Relaxed crystal structures

In2VO4(AsO4) (Amm2), relaxed in r2SCAN+rVV10:
{"group": "Amm2", "cell": {"a": 6.715, "b": 5.657, "c": 8.284}, "sites": [["In", "4c", 0.249, 0, 0], ["V", "2a", 0, 0, 0.3634], ["As", "2b", 0.5, 0, 0.6448], ["O", "4c", 0.2061, 0, 0.2523], ["O", "4d", 0, 0.2581, 0.4814], ["O", "4c", 0.2874, 0, 0.7481], ["O", "4e", 0.5, 0.2475, 0.5233]]}

Tl2VO4(AsO4) (Amm2), relaxed in r2SCAN+rVV10:
{"group": "Amm2", "cell": {"a": 7.027, "b": 5.766, "c": 8.308}, "sites": [["Tl", "4c", 0.2491, 0, 0], ["V", "2a", 0, 0, 0.3671], ["As", "2b", 0.5, 0, 0.641], ["O", "4c", 0.1997, 0, 0.258], ["O", "4d", 0, 0.252, 0.4845], ["O", "4c", 0.2931, 0, 0.7411], ["O", "4e", 0.5, 0.2417, 0.5198]]}

Ga2VO4(AsO4) (P3221), relaxed in r2SCAN+rVV10:
{"group": "P3_221", "cell": {"a": 5.025, "c": 22.813}, "sites": [["Ga", "6c", 0.4445, -0.0049, 0.9145], ["V", "3a", 0.4497, 0, "2/3"], ["As", "3b", 0.4371, 0, "1/6"], ["O", "6c", 0.3956, 0.3072, 0.9416], ["O", "6c", 0.4082, 0.3322, 0.4413], ["O", "6c", 0.3875, 0.2976, 0.1845], ["O", "6c", 0.4012, 0.2972, 0.6882]]}

Rh2TaVO8 (Imm2), relaxed in r2SCAN+rVV10:
{"group": "Imm2", "cell": {"a": 6.607, "b": 6.499, "c": 5.904}, "sites": [["V", "2a", 0, 0, 0], ["Rh", "2a", 0, 0, 0.5215], ["Ta", "2b", 0, 0.5, 0.2692], ["Rh", "2b", 0, 0.5, 0.7738], ["O", "4c", 0.2959, 0, 0.0136], ["O", "4c", 0.2985, 0, 0.5312], ["O", "4d", 0, 0.1882, 0.255], ["O", "4d", 0, 0.1997, 0.7905]]}

Tl2VO4(AsO4) (I-4), relaxed in r2SCAN+rVV10:
{"group": "I-4", "cell": {"a": 4.943, "c": 11.358}, "sites": [["V", "2a", 0, 0, 0], ["As", "2c", 0, 0.5, 0.25], ["Tl", "2b", 0, 0, 0.5], ["Tl", "2d", 0, 0.5, 0.75], ["O", "8g", 0.2576, 0.154, 0.0781], ["O", "8g", 0.8393, 0.7427, 0.33]]}

Tl2VO4(AsO4) (I-4m2), relaxed in r2SCAN+rVV10:
{"group": "I-4m2", "cell": {"a": 6.956, "c": 6.38}, "sites": [["V", "2a", 0, 0, 0], ["As", "2c", 0, 0.5, 0.25], ["Tl", "2b", 0, 0, 0.5], ["Tl", "2d", 0, 0.5, 0.75], ["O", "8i", 0.189, 0, 0.1707], ["O", "8i", 0.3162, 0, 0.5759]]}

Lu2VO4(AsO4) (I-4m2), relaxed in r2SCAN+rVV10:
{"group": "I-4m2", "cell": {"a": 6.96, "c": 6.216}, "sites": [["V", "2a", 0, 0, 0], ["As", "2c", 0, 0.5, 0.25], ["Lu", "2b", 0, 0, 0.5], ["Lu", "2d", 0, 0.5, 0.75], ["O", "8i", 0.1868, 0, 0.1771], ["O", "8i", 0.3163, 0, 0.5734]]}
